Relaxed structures: Pmc21 AlGaN2(100) [wurtzite (11-20)] on Cmc21 Zn2PN3(100)

1 cell of AlGaN2(100) on 1 of Zn2PN3(100), with [001] along [001]; the film is strained by +0.1% and −3.3% in the plane and +1.0% along its normal. The learned potential PET-MAD placed the film on the substrate, for up to three pairs of terminations. DFT then relaxed up to 6 Å on each side of the interface, with the rest of the substrate held and the rest of the film rigid, and the same atoms of each slab alone.

The strained slab of Pmc21 AlGaN2(100) [wurtzite (11-20)] alone (12 Al, 12 Ga and 24 N atoms), relaxed in r2SCAN+rVV10:
48
Lattice="4.9199 0 0 0 5.4378 0 0 0 30.72" pbc="T T F"
N 1.861 1.817 6.622
N 4.321 3.622 6.622
Al 0.103 1.983 6.841
Al 2.563 3.456 6.841
Ga 2.461 0.902 8.188
N 4.393 0.951 8.243
Ga 0.002 4.537 8.188
N 1.933 4.488 8.243
Al 0.012 1.821 9.841
N 1.88 1.838 9.817
Al 2.472 3.618 9.841
N 4.34 3.601 9.818
Ga 2.471 0.916 11.406
N 4.402 0.947 11.414
Ga 0.011 4.523 11.406
N 1.943 4.492 11.414
Al 0.013 1.815 12.996
N 1.877 1.843 12.995
Al 2.474 3.624 12.995
N 4.339 3.595 12.996
Ga 2.475 0.915 14.582
N 4.408 0.945 14.583
Ga 0.016 4.524 14.583
N 1.949 4.494 14.582
Al 0.013 1.815 16.17
N 1.877 1.843 16.169
Al 2.474 3.624 16.169
N 4.339 3.595 16.17
Ga 2.475 0.915 17.756
N 4.408 0.945 17.757
Ga 0.016 4.524 17.757
N 1.949 4.494 17.756
Al 0.017 1.815 19.338
N 1.883 1.847 19.338
Al 2.477 3.622 19.338
N 4.344 3.591 19.338
Ga 2.477 0.908 20.904
N 4.411 0.957 20.93
Ga 0.017 4.529 20.904
N 1.951 4.48 20.929
Al 0.015 1.832 22.541
N 1.876 1.841 22.511
Al 2.476 3.604 22.541
N 4.338 3.595 22.512
Ga 2.585 0.747 23.9
Ga 0.126 4.688 23.901
N 4.389 0.969 24.087
N 1.93 4.467 24.086

The interface (12 Al, 12 Ga, 48 N, 8 P and 16 Zn atoms), relaxed in r2SCAN+rVV10:
96
Lattice="4.9199 0 0 0 5.4378 0 0 0 50.4" pbc="T T F"
N 1.987 1.644 7.251
Zn 0.092 1.952 7.338
Zn 2.554 3.486 7.34
N 4.447 3.795 7.252
N 4.109 0.652 8.621
P 2.394 0.882 8.602
P 4.854 4.558 8.602
N 1.65 4.788 8.622
N 1.997 1.648 9.98
N 4.457 3.79 9.979
Zn 0.005 1.855 10.203
Zn 2.465 3.583 10.203
Zn 2.457 0.866 11.752
Zn 4.915 4.571 11.753
N 4.45 1.066 11.957
N 1.99 4.371 11.957
P 4.857 1.851 13.3
N 1.639 2.075 13.3
N 4.099 3.363 13.3
P 2.397 3.587 13.3
N 4.45 1.066 14.644
N 1.99 4.371 14.644
Zn 2.459 0.866 14.834
Zn 4.919 4.572 14.834
Zn 4.919 1.853 16.421
Zn 2.459 3.584 16.421
N 1.99 1.653 16.611
N 4.45 3.785 16.611
N 4.099 0.644 17.955
P 2.397 0.868 17.955
P 4.857 4.57 17.955
N 1.639 4.794 17.955
N 1.987 1.659 19.298
N 4.446 3.779 19.298
Zn 4.917 1.849 19.488
Zn 2.457 3.589 19.489
Zn 2.459 0.873 21.066
Zn 4.919 4.565 21.066
N 4.446 1.048 21.262
N 1.986 4.39 21.262
P 4.862 1.849 22.594
N 1.638 2.083 22.573
N 4.098 3.357 22.573
P 2.402 3.59 22.594
N 4.462 1.061 23.956
N 2.002 4.379 23.956
Zn 2.455 0.889 24.129
Zn 4.915 4.551 24.128
Ga 0.03 1.846 25.722
Ga 2.491 3.595 25.721
N 1.925 1.78 25.778
N 4.385 3.661 25.778
Al 2.474 0.898 27.305
N 4.335 0.874 27.275
Al 0.014 4.542 27.305
N 1.875 4.567 27.274
Ga 0.013 1.808 28.87
N 1.944 1.772 28.887
Ga 2.474 3.633 28.869
N 4.404 3.669 28.887
Al 2.474 0.905 30.464
N 4.34 0.875 30.458
Al 0.014 4.536 30.464
N 1.879 4.566 30.457
Ga 0.013 1.806 32.046
N 1.946 1.776 32.045
Ga 2.473 3.635 32.045
N 4.405 3.665 32.045
Al 2.471 0.906 33.632
N 4.336 0.878 33.633
Al 0.01 4.535 33.632
N 1.875 4.563 33.632
Ga 0.013 1.806 35.219
N 1.946 1.776 35.219
Ga 2.473 3.635 35.218
N 4.405 3.665 35.219
Al 2.471 0.906 36.806
N 4.336 0.878 36.806
Al 0.01 4.535 36.806
N 1.875 4.563 36.806
Ga 0.006 1.807 38.392
N 1.938 1.773 38.386
Ga 2.465 3.633 38.391
N 4.398 3.667 38.387
Al 2.47 0.899 39.955
N 4.34 0.883 39.981
Al 0.009 4.54 39.956
N 1.879 4.556 39.982
N 1.93 1.774 41.552
Ga 4.919 1.815 41.607
Ga 2.46 3.623 41.608
N 4.389 3.665 41.553
Al 2.559 0.737 42.943
Al 0.098 4.701 42.946
N 4.314 0.898 43.167
N 1.853 4.541 43.167

The strained slab of Pmc21 AlGaN2(100) [wurtzite (11-20)] alone (12 Al, 12 Ga and 24 N atoms), relaxed in r2SCAN+rVV10:
48
Lattice="4.9199 0 0 0 5.4378 0 0 0 30.72" pbc="T T F"
N 1.919 1.763 6.633
N 4.379 3.679 6.633
Ga 0.108 1.955 6.801
Ga 2.568 3.486 6.8
Al 2.463 0.894 8.175
N 4.323 0.873 8.208
Al 0.003 4.548 8.175
N 1.863 4.569 8.207
Ga 0.009 1.811 9.808
N 1.941 1.766 9.795
Ga 2.469 3.631 9.808
N 4.401 3.676 9.796
Al 2.466 0.906 11.379
N 4.332 0.874 11.384
Al 0.006 4.536 11.38
N 1.872 4.567 11.383
Ga 0.006 1.806 12.966
N 1.939 1.776 12.965
Ga 2.466 3.635 12.965
N 4.398 3.665 12.966
Al 2.465 0.906 14.552
N 4.329 0.878 14.553
Al 0.003 4.535 14.553
N 1.868 4.563 14.552
Ga 0.006 1.806 16.14
N 1.939 1.776 16.139
Ga 2.466 3.635 16.139
N 4.398 3.665 16.14
Al 2.465 0.906 17.726
N 4.329 0.878 17.727
Al 0.003 4.535 17.727
N 1.868 4.563 17.726
N 1.931 1.773 19.306
Ga 4.919 1.808 19.312
Ga 2.458 3.633 19.311
N 4.391 3.667 19.307
Al 2.463 0.899 20.875
N 4.333 0.883 20.902
Al 0.002 4.54 20.876
N 1.872 4.556 20.902
N 1.923 1.774 22.473
Ga 4.912 1.816 22.527
Ga 2.453 3.623 22.529
N 4.382 3.665 22.474
Al 2.552 0.737 23.864
Al 0.091 4.702 23.866
N 4.307 0.898 24.087
N 1.846 4.541 24.088
